Relaxed structures: amorphous Ti0.6Hf0.4O1.71N0.19 on 4H-SiC

The learned potential PET-MAD made the insulator by melting and quenching. DFT then relaxed each cell, the stacks only partly.

A periodic stack with two interfaces, and hydrogen caps where the channel is cut (C120H24Hf14N8O70Si120Ti21), relaxed in r2SCAN:
377
Lattice="9.2284 5.328 0 -9.2284 5.328 0 0 0 44.9748" pbc="T T T"
Si -1.555 2.636 0.006
Si -3.106 5.338 0.003
Si 6.161 5.317 0.022
Si 1.529 7.955 -0.001
Si -4.606 7.988 0.073
Si -4.579 2.653 0.152
C 0.01 1.755 0.571
C -1.553 4.43 0.591
C 1.526 4.418 0.597
C 4.617 4.433 0.648
C -6.147 7.047 0.581
C -3.072 7.107 0.644
C -0.013 7.093 0.599
C 3.074 7.069 0.607
C -1.538 9.747 0.621
C 1.521 9.738 0.594
C -4.605 4.431 0.684
C 6.164 7.074 0.693
Si 0.003 1.77 2.491
Si -4.612 4.445 2.54
Si -1.542 4.438 2.5
Si 1.534 4.436 2.503
Si 4.617 4.442 2.527
Si -6.152 7.086 2.501
Si -3.071 7.108 2.521
Si -0.005 7.107 2.503
Si 3.072 7.092 2.517
Si 6.158 7.096 2.546
Si -1.537 9.76 2.503
Si 1.532 9.763 2.498
C -1.538 0.888 3.142
C 1.538 0.888 3.142
C -6.152 3.552 3.142
C -3.076 3.552 3.142
C 0 3.552 3.142
C 3.076 3.552 3.142
C 6.152 3.552 3.142
C -4.614 6.216 3.142
C -1.538 6.216 3.142
C 1.538 6.216 3.142
C 4.614 6.216 3.142
C 0 8.88 3.142
Si -1.538 0.888 5.036
Si 1.538 0.888 5.036
Si -6.152 3.552 5.036
Si -3.076 3.552 5.036
Si 0 3.552 5.036
Si 3.076 3.552 5.036
Si 6.152 3.552 5.036
Si -4.614 6.216 5.036
Si -1.538 6.216 5.036
Si 1.538 6.216 5.036
Si 4.614 6.216 5.036
Si 0 8.88 5.036
C -3.076 1.776 5.666
C 0 1.776 5.666
C 3.076 1.776 5.666
C -7.69 4.44 5.666
C -4.614 4.44 5.666
C -1.538 4.44 5.666
C 1.538 4.44 5.666
C 4.614 4.44 5.666
C 7.69 4.44 5.666
C -3.076 7.104 5.666
C 0 7.104 5.666
C 3.076 7.104 5.666
Si -3.076 1.776 7.554
Si 0 1.776 7.554
Si 3.076 1.776 7.554
Si -7.69 4.44 7.554
Si -4.614 4.44 7.554
Si -1.538 4.44 7.554
Si 1.538 4.44 7.554
Si 4.614 4.44 7.554
Si 7.69 4.44 7.554
Si -3.076 7.104 7.554
Si 0 7.104 7.554
Si 3.076 7.104 7.554
C 0 0 8.178
C -4.614 2.664 8.178
C -1.538 2.664 8.178
C 1.538 2.664 8.178
C 4.614 2.664 8.178
C -6.152 5.328 8.178
C -3.076 5.328 8.178
C 0 5.328 8.178
C 3.076 5.328 8.178
C 6.152 5.328 8.178
C -1.538 7.992 8.178
C 1.538 7.992 8.178
Si 0 0 10.071
Si -4.614 2.664 10.071
Si -1.538 2.664 10.071
Si 1.538 2.664 10.071
Si 4.614 2.664 10.071
Si -6.152 5.328 10.071
Si -3.076 5.328 10.071
Si 0 5.328 10.071
Si 3.076 5.328 10.071
Si 6.152 5.328 10.071
Si -1.538 7.992 10.071
Si 1.538 7.992 10.071
C -3.076 1.776 10.702
C 0 1.776 10.702
C 3.076 1.776 10.702
C -7.69 4.44 10.702
C -4.614 4.44 10.702
C -1.538 4.44 10.702
C 1.538 4.44 10.702
C 4.614 4.44 10.702
C 7.69 4.44 10.702
C -3.076 7.104 10.702
C 0 7.104 10.702
C 3.076 7.104 10.702
H -3.076 1.776 11.772
H 0 1.776 11.772
H 3.076 1.776 11.772
H -7.69 4.44 11.772
H -4.614 4.44 11.772
H -1.538 4.44 11.772
H 1.538 4.44 11.772
H 4.614 4.44 11.772
H 7.69 4.44 11.772
H -3.076 7.104 11.772
H 0 7.104 11.772
H 3.076 7.104 11.772
H -3.076 1.776 15.632
H 0 1.776 15.632
H 3.076 1.776 15.632
H -7.69 4.44 15.632
H -4.614 4.44 15.632
H -1.538 4.44 15.632
H 1.538 4.44 15.632
H 4.614 4.44 15.632
H 7.69 4.44 15.632
H -3.076 7.104 15.632
H 0 7.104 15.632
H 3.076 7.104 15.632
C -3.076 1.776 16.702
C 0 1.776 16.702
C 3.076 1.776 16.702
C -7.69 4.44 16.702
C -4.614 4.44 16.702
C -1.538 4.44 16.702
C 1.538 4.44 16.702
C 4.614 4.44 16.702
C 7.69 4.44 16.702
C -3.076 7.104 16.702
C 0 7.104 16.702
C 3.076 7.104 16.702
Si 0 0 17.333
Si -4.614 2.664 17.333
Si -1.538 2.664 17.333
Si 1.538 2.664 17.333
Si 4.614 2.664 17.333
Si -6.152 5.328 17.333
Si -3.076 5.328 17.333
Si 0 5.328 17.333
Si 3.076 5.328 17.333
Si 6.152 5.328 17.333
Si -1.538 7.992 17.333
Si 1.538 7.992 17.333
C 0 0 19.227
C -4.614 2.664 19.227
C -1.538 2.664 19.227
C 1.538 2.664 19.227
C 4.614 2.664 19.227
C -6.152 5.328 19.227
C -3.076 5.328 19.227
C 0 5.328 19.227
C 3.076 5.328 19.227
C 6.152 5.328 19.227
C -1.538 7.992 19.227
C 1.538 7.992 19.227
Si -3.076 1.776 19.85
Si 0 1.776 19.85
Si 3.076 1.776 19.85
Si -7.69 4.44 19.85
Si -4.614 4.44 19.85
Si -1.538 4.44 19.85
Si 1.538 4.44 19.85
Si 4.614 4.44 19.85
Si 7.69 4.44 19.85
Si -3.076 7.104 19.85
Si 0 7.104 19.85
Si 3.076 7.104 19.85
C -3.076 1.776 21.738
C 0 1.776 21.738
C 3.076 1.776 21.738
C -7.69 4.44 21.738
C -4.614 4.44 21.738
C -1.538 4.44 21.738
C 1.538 4.44 21.738
C 4.614 4.44 21.738
C 7.69 4.44 21.738
C -3.076 7.104 21.738
C 0 7.104 21.738
C 3.076 7.104 21.738
Si -1.538 0.888 22.369
Si 1.538 0.888 22.369
Si -6.152 3.552 22.369
Si -3.076 3.552 22.369
Si 0 3.552 22.369
Si 3.076 3.552 22.369
Si 6.152 3.552 22.369
Si -4.614 6.216 22.369
Si -1.538 6.216 22.369
Si 1.538 6.216 22.369
Si 4.614 6.216 22.369
Si 0 8.88 22.369
C -1.538 0.888 24.262
C 1.538 0.888 24.262
C -6.152 3.552 24.262
C -3.076 3.552 24.262
C 0 3.552 24.262
C 3.076 3.552 24.262
C 6.152 3.552 24.262
C -4.614 6.216 24.262
C -1.538 6.216 24.262
C 1.538 6.216 24.262
C 4.614 6.216 24.262
C 0 8.88 24.262
Si -3.07 1.774 24.873
Si -0.001 1.779 24.894
Si 3.074 1.777 24.91
Si -7.685 4.444 24.889
Si -4.618 4.446 24.908
Si -1.543 4.442 24.916
Si 1.536 4.443 24.879
Si 4.612 4.433 24.902
Si -3.081 7.104 24.904
Si 0.006 7.111 24.877
Si 3.079 7.106 24.881
Si -1.533 9.769 24.887
C -3.057 1.771 26.736
C -0.002 1.795 26.77
C 3.066 1.796 26.814
C 4.607 4.433 26.805
C -7.675 4.46 26.774
C -4.623 4.455 26.826
C -1.552 4.458 26.847
C 1.531 4.475 26.751
C -3.085 7.115 26.791
C 0.018 7.14 26.752
C 3.101 7.122 26.768
C -1.521 9.776 26.772
Si -4.568 2.655 27.342
Si 0.017 0.019 27.398
Si -1.536 2.656 27.424
Si 1.515 2.715 27.412
Si 3.077 5.35 27.386
Si 6.162 5.313 27.359
Si -6.17 5.356 27.437
Si -0.003 5.375 27.352
Si -1.545 8.002 27.362
Si 1.578 8.025 27.394
Si 4.611 2.663 27.475
Si -3.098 5.361 27.497
O 6.191 5.308 28.984
O -9.064 5.398 29.017
O 2.969 5.397 29.018
O 0.071 5.558 29.011
O -1.466 7.923 28.998
O 4.787 7.872 29.008
O -1.644 2.534 29.057
N 1.424 2.86 29.129
O -3.285 5.437 29.115
O -4.647 7.847 29.113
N 1.651 8.038 29.146
O -6.232 5.429 29.155
Ti 0.05 7.487 29.9
Hf 1.533 4.663 30.15
Hf 1.28 1.202 30.232
Hf 6.319 6.819 30.178
Hf -4.647 6.306 30.377
Hf 3.333 8.207 30.443
O -4.682 4.303 31.189
O 4.455 6.686 31.175
O 0.651 6.362 31.318
O -0.149 8.788 31.322
O -0.37 1.076 31.588
O 3.114 4.506 31.582
N -6.363 6.749 31.598
O 6.462 5.173 31.743
O 0.855 3.452 31.774
O -2.544 2.775 31.86
Ti 4.668 5.203 32.325
O -3.5 6.284 32.345
O 2.471 8.136 32.287
Ti 8.26 4.802 32.354
Ti -0.754 2.919 32.535
Ti -3.352 4.365 32.538
Ti 0.863 7.697 32.738
Hf 2.617 2.978 32.791
O -1.504 4.673 33.14
O 4.643 3.415 33.243
O -1.664 8.447 33.465
O 0.474 9.405 33.638
O 4.067 6.114 33.81
O 0.998 6.196 33.997
Hf -3.228 7.43 34.026
O -4.144 3.847 34.056
O 7.844 5.69 34.102
N -0.279 2.663 34.223
O 2.178 3.74 34.765
Ti 4.597 7.58 34.852
Hf -0.538 4.699 34.991
Ti -0.912 9.484 34.984
Ti 2.347 5.787 35.256
O -4.56 7.124 35.571
Ti -1.299 1.834 35.664
O 6.525 3.799 35.669
N -1.872 6.312 35.695
O 3.023 7.4 35.749
N 5.989 6.857 35.814
O 0.169 8.479 36.134
O 3.86 4.826 36.23
Hf 3.084 2.833 36.425
O -1.205 3.478 36.427
O 0.82 5.595 36.438
O -7.193 6.454 36.454
Ti 5.614 5.135 36.584
O -0.601 0.432 36.719
Ti -0.447 7.058 36.905
Ti -3.323 6.727 37.092
Ti -8.159 5.68 37.714
O -2.012 7.778 37.918
O 2.283 3.694 38.11
O -4.91 7.542 38.079
O -3.246 5.375 38.194
O 1.521 9.354 38.262
O 5.614 5.104 38.362
O 0.23 6.932 38.694
O -3.216 2.691 38.766
O 2.948 6.764 38.99
O 1.671 1.289 39.198
O -0.291 4.159 39.32
Hf 1.383 5.133 39.256
Ti 3.058 2.421 39.472
Hf -2.224 4.247 39.505
Hf 5.039 6.609 39.558
Ti 1.713 8.084 39.575
Ti -1.521 7.822 39.773
O 2.474 3.955 40.614
O -0.217 8.729 40.731
N -1.694 6.308 40.834
O -2.806 8.703 40.788
O 2.599 9.105 40.773
O 6.722 6.2 40.942
O 1.22 6.49 40.922
O -5.209 7.344 41.054
O -2.891 3.717 41.268
O 4.331 7.249 41.347
Hf 7.637 4.608 42.06
Ti -0.144 6.79 42.12
Hf -3.327 7.017 42.064
Ti -3.093 2.199 42.195
Ti 3.055 3.447 42.36
Ti 3.137 8.551 42.395
N -1.618 7.987 43.142
O 1.746 2.664 43.292
O -6.108 4.834 43.328
O 3.118 5.01 43.313
O -0.041 5.447 43.314
O 1.59 7.85 43.286
O -0.137 10.546 43.279
O -1.701 2.541 43.373
O 4.605 2.754 43.383
O 6.223 5.373 43.353
O -3.252 5.54 43.37
O -4.519 2.699 43.498
Si -6.14 5.225 44.941
Si -1.557 7.986 44.903
Si -0.018 10.624 44.907
Si 1.551 2.633 44.955
Si -0.019 5.316 44.964
Si 3.084 5.274 44.958

A periodic stack with two interfaces, and hydrogen caps where the channel is cut (C120H24Hf14N8O70Si120Ti21), relaxed in r2SCAN:
377
Lattice="9.2284 5.328 0 -9.2284 5.328 0 0 0 45.3263" pbc="T T T"
Si 4.611 2.675 0.037
Si 6.151 5.324 0.035
Si -1.545 7.979 0.034
Si -3.1 5.295 0.079
C -0.007 1.756 0.565
C -4.642 4.406 0.6
C 1.518 4.415 0.597
C 4.598 4.449 0.62
C -6.154 7.099 0.643
C -3.081 7.087 0.617
C -0.001 7.072 0.595
C 3.052 7.088 0.609
C 6.138 7.1 0.638
C 1.535 9.746 0.585
C -1.558 4.412 0.651
C -1.547 9.749 0.65
Si -3.08 1.78 2.513
Si -0.001 1.771 2.491
Si 3.074 1.774 2.512
Si -4.622 4.429 2.501
Si -1.541 4.431 2.528
Si 1.536 4.434 2.497
Si 4.607 4.444 2.51
Si -3.077 7.101 2.522
Si 0.005 7.096 2.505
Si 3.072 7.104 2.503
Si -1.538 9.766 2.524
Si 1.541 9.763 2.495
C -1.538 0.888 3.142
C 1.538 0.888 3.142
C -6.152 3.552 3.142
C -3.076 3.552 3.142
C 0 3.552 3.142
C 3.076 3.552 3.142
C 6.152 3.552 3.142
C -4.614 6.216 3.142
C -1.538 6.216 3.142
C 1.538 6.216 3.142
C 4.614 6.216 3.142
C 0 8.88 3.142
Si -1.538 0.888 5.036
Si 1.538 0.888 5.036
Si -6.152 3.552 5.036
Si -3.076 3.552 5.036
Si 0 3.552 5.036
Si 3.076 3.552 5.036
Si 6.152 3.552 5.036
Si -4.614 6.216 5.036
Si -1.538 6.216 5.036
Si 1.538 6.216 5.036
Si 4.614 6.216 5.036
Si 0 8.88 5.036
C -3.076 1.776 5.666
C 0 1.776 5.666
C 3.076 1.776 5.666
C -7.69 4.44 5.666
C -4.614 4.44 5.666
C -1.538 4.44 5.666
C 1.538 4.44 5.666
C 4.614 4.44 5.666
C 7.69 4.44 5.666
C -3.076 7.104 5.666
C 0 7.104 5.666
C 3.076 7.104 5.666
Si -3.076 1.776 7.554
Si 0 1.776 7.554
Si 3.076 1.776 7.554
Si -7.69 4.44 7.554
Si -4.614 4.44 7.554
Si -1.538 4.44 7.554
Si 1.538 4.44 7.554
Si 4.614 4.44 7.554
Si 7.69 4.44 7.554
Si -3.076 7.104 7.554
Si 0 7.104 7.554
Si 3.076 7.104 7.554
C 0 0 8.178
C -4.614 2.664 8.178
C -1.538 2.664 8.178
C 1.538 2.664 8.178
C 4.614 2.664 8.178
C -6.152 5.328 8.178
C -3.076 5.328 8.178
C 0 5.328 8.178
C 3.076 5.328 8.178
C 6.152 5.328 8.178
C -1.538 7.992 8.178
C 1.538 7.992 8.178
Si 0 0 10.071
Si -4.614 2.664 10.071
Si -1.538 2.664 10.071
Si 1.538 2.664 10.071
Si 4.614 2.664 10.071
Si -6.152 5.328 10.071
Si -3.076 5.328 10.071
Si 0 5.328 10.071
Si 3.076 5.328 10.071
Si 6.152 5.328 10.071
Si -1.538 7.992 10.071
Si 1.538 7.992 10.071
C -3.076 1.776 10.702
C 0 1.776 10.702
C 3.076 1.776 10.702
C -7.69 4.44 10.702
C -4.614 4.44 10.702
C -1.538 4.44 10.702
C 1.538 4.44 10.702
C 4.614 4.44 10.702
C 7.69 4.44 10.702
C -3.076 7.104 10.702
C 0 7.104 10.702
C 3.076 7.104 10.702
H -3.076 1.776 11.772
H 0 1.776 11.772
H 3.076 1.776 11.772
H -7.69 4.44 11.772
H -4.614 4.44 11.772
H -1.538 4.44 11.772
H 1.538 4.44 11.772
H 4.614 4.44 11.772
H 7.69 4.44 11.772
H -3.076 7.104 11.772
H 0 7.104 11.772
H 3.076 7.104 11.772
H -3.076 1.776 15.632
H 0 1.776 15.632
H 3.076 1.776 15.632
H -7.69 4.44 15.632
H -4.614 4.44 15.632
H -1.538 4.44 15.632
H 1.538 4.44 15.632
H 4.614 4.44 15.632
H 7.69 4.44 15.632
H -3.076 7.104 15.632
H 0 7.104 15.632
H 3.076 7.104 15.632
C -3.076 1.776 16.702
C 0 1.776 16.702
C 3.076 1.776 16.702
C -7.69 4.44 16.702
C -4.614 4.44 16.702
C -1.538 4.44 16.702
C 1.538 4.44 16.702
C 4.614 4.44 16.702
C 7.69 4.44 16.702
C -3.076 7.104 16.702
C 0 7.104 16.702
C 3.076 7.104 16.702
Si 0 0 17.333
Si -4.614 2.664 17.333
Si -1.538 2.664 17.333
Si 1.538 2.664 17.333
Si 4.614 2.664 17.333
Si -6.152 5.328 17.333
Si -3.076 5.328 17.333
Si 0 5.328 17.333
Si 3.076 5.328 17.333
Si 6.152 5.328 17.333
Si -1.538 7.992 17.333
Si 1.538 7.992 17.333
C 0 0 19.227
C -4.614 2.664 19.227
C -1.538 2.664 19.227
C 1.538 2.664 19.227
C 4.614 2.664 19.227
C -6.152 5.328 19.227
C -3.076 5.328 19.227
C 0 5.328 19.227
C 3.076 5.328 19.227
C 6.152 5.328 19.227
C -1.538 7.992 19.227
C 1.538 7.992 19.227
Si -3.076 1.776 19.85
Si 0 1.776 19.85
Si 3.076 1.776 19.85
Si -7.69 4.44 19.85
Si -4.614 4.44 19.85
Si -1.538 4.44 19.85
Si 1.538 4.44 19.85
Si 4.614 4.44 19.85
Si 7.69 4.44 19.85
Si -3.076 7.104 19.85
Si 0 7.104 19.85
Si 3.076 7.104 19.85
C -3.076 1.776 21.738
C 0 1.776 21.738
C 3.076 1.776 21.738
C -7.69 4.44 21.738
C -4.614 4.44 21.738
C -1.538 4.44 21.738
C 1.538 4.44 21.738
C 4.614 4.44 21.738
C 7.69 4.44 21.738
C -3.076 7.104 21.738
C 0 7.104 21.738
C 3.076 7.104 21.738
Si -1.538 0.888 22.369
Si 1.538 0.888 22.369
Si -6.152 3.552 22.369
Si -3.076 3.552 22.369
Si 0 3.552 22.369
Si 3.076 3.552 22.369
Si 6.152 3.552 22.369
Si -4.614 6.216 22.369
Si -1.538 6.216 22.369
Si 1.538 6.216 22.369
Si 4.614 6.216 22.369
Si 0 8.88 22.369
C -1.538 0.888 24.262
C 1.538 0.888 24.262
C -6.152 3.552 24.262
C -3.076 3.552 24.262
C 0 3.552 24.262
C 3.076 3.552 24.262
C 6.152 3.552 24.262
C -4.614 6.216 24.262
C -1.538 6.216 24.262
C 1.538 6.216 24.262
C 4.614 6.216 24.262
C 0 8.88 24.262
Si -3.069 1.78 24.896
Si 0.005 1.781 24.892
Si 3.08 1.781 24.921
Si -4.616 4.446 24.872
Si -1.532 4.44 24.922
Si 1.545 4.439 24.902
Si 4.616 4.436 24.886
Si -3.076 7.102 24.878
Si 0.002 7.105 24.881
Si 3.071 7.106 24.905
Si -1.536 9.768 24.907
Si 1.535 9.768 24.878
C -4.619 4.462 26.735
C -3.066 7.1 26.743
C -3.058 1.8 26.783
C 0.02 1.8 26.767
C 4.634 4.441 26.762
C 7.7 4.45 26.833
C -7.701 4.454 26.754
C 1.573 4.452 26.797
C 0.01 7.115 26.756
C 3.07 7.124 26.823
C 3.097 1.794 26.863
C -1.512 4.452 26.883
Si 0.012 0.044 27.388
Si -4.6 2.699 27.379
Si -6.165 5.319 27.377
Si -3.097 5.337 27.379
Si 3.129 5.338 27.4
Si 0.066 5.368 27.42
Si 6.146 5.354 27.392
Si -4.552 8.008 27.438
Si -1.537 7.97 27.402
Si 1.508 8.024 27.409
Si -1.507 2.644 27.461
Si 1.543 2.683 27.485
O 0.147 0.185 29.048
O -4.585 2.863 28.973
O -6.289 5.136 29.028
O -3.3 5.371 29.039
O 6.032 5.406 29.008
O -1.353 2.483 29.102
O 3.247 5.277 29.056
O 0.363 5.542 29.06
N -1.549 7.695 29.1
O -4.276 8.014 29.069
O 1.274 8.174 29.07
N 1.432 2.784 29.216
Ti -7.764 4.506 30.102
Ti -3.074 6.983 30.13
Ti 0.031 2.003 30.229
Ti -0.228 7.068 30.248
Hf 1.796 4.566 30.342
Hf -4.597 4.236 30.386
Ti 4.938 5.251 30.452
O -1.477 6.041 31.144
O -4.499 6.226 31.15
O 4.549 6.777 31.161
O 0.278 3.66 31.287
O -6.423 4.067 31.313
O 3.529 3.975 31.354
O -8.149 5.89 31.37
O -0.185 8.768 31.353
O 1.285 6.343 31.49
N -3.145 3.64 31.635
O 6.454 5.234 31.631
O -2.974 8.046 31.911
O -1.172 1.935 32.12
Ti -3.145 1.92 32.343
Hf -1.308 4.218 32.42
Ti -1.662 9.25 32.443
Hf 4.262 2.468 32.48
Ti -7.211 5.074 32.89
Ti 1.013 7.062 33.219
O -6.069 6.373 33.312
O 1.941 8.528 33.483
O -0.27 5.512 33.726
O 4.812 6.824 33.826
O 4.661 3.68 34.002
O 7.493 5.123 33.959
O -0.612 8.201 33.956
N -2.23 3.063 34.051
O 0.756 3.055 34.091
O -8.502 5.401 34.146
Hf -0.639 1.666 34.208
O 2.149 5.966 34.34
Hf 4.025 5.27 34.887
Ti 0.852 4.606 34.994
O -5.216 4.159 35.243
Hf -3.78 2.829 35.3
Ti -0.595 9.523 35.251
O 2.641 4.068 35.979
N -0.801 1.18 36.285
O 5.154 6.238 36.311
O -1.993 9.204 36.428
O -0.093 4.627 36.477
Ti -6.426 4.566 36.554
O 0.847 9.653 36.602
O -2.306 6.301 36.74
O -6.833 6.399 36.752
O -2.617 3.112 36.989
Ti 2.846 2.87 37.376
Ti -2.792 7.857 37.405
Ti 0.486 0.797 37.472
O -4.623 7.822 37.611
Hf -1.659 4.691 37.756
Hf 6.597 6.361 37.753
N -5.717 3.88 38.04
O 1.295 2.462 38.426
O 3.072 4.427 38.714
O 8.371 5.515 38.724
O 5.843 4.799 38.88
O -3.554 2.162 39.124
O -2.052 7.714 39.078
O -3.287 5.146 39.182
O -0.454 4.46 39.297
Ti -4.556 3.631 39.409
Hf 1.439 4.207 39.83
Ti 7.511 4.373 40.045
Ti 4.469 4.394 40.193
Ti -3.076 6.625 40.386
O 1.724 5.84 40.924
O -3.538 8.559 40.859
O 2.901 3.259 40.983
O 3.581 8.569 41.019
O -0.374 8.874 41.046
O 7.264 5.715 41.141
O 4.545 5.861 41.335
O -4.668 6.117 41.299
O -1.801 6.048 41.474
O -2.889 3.542 41.629
Hf 2.889 6.75 42.222
Hf 6.225 6.868 42.424
Hf -4.772 4.343 42.492
Hf 3.267 2.013 42.593
Ti -1.69 4.638 42.644
Ti -0.11 8.842 42.814
N 4.526 7.838 43.519
N -6.089 5.438 43.552
O 1.45 7.935 43.558
O 1.682 2.597 43.654
O -1.654 2.703 43.651
O 4.628 2.727 43.731
O -0.246 5.144 43.681
O -3.103 5.184 43.723
O 2.928 5.424 43.673
O -1.433 8.028 43.708
O -0.023 10.431 43.667
O 6.242 5.441 43.753
Si -1.561 2.641 45.316
Si 1.548 2.642 45.279
Si -6.163 5.342 45.261
Si -0.031 5.275 45.315
Si 3.043 5.316 45.295
Si 4.589 7.933 45.258
Si 1.533 7.962 45.296
Si -0.015 10.621 45.321
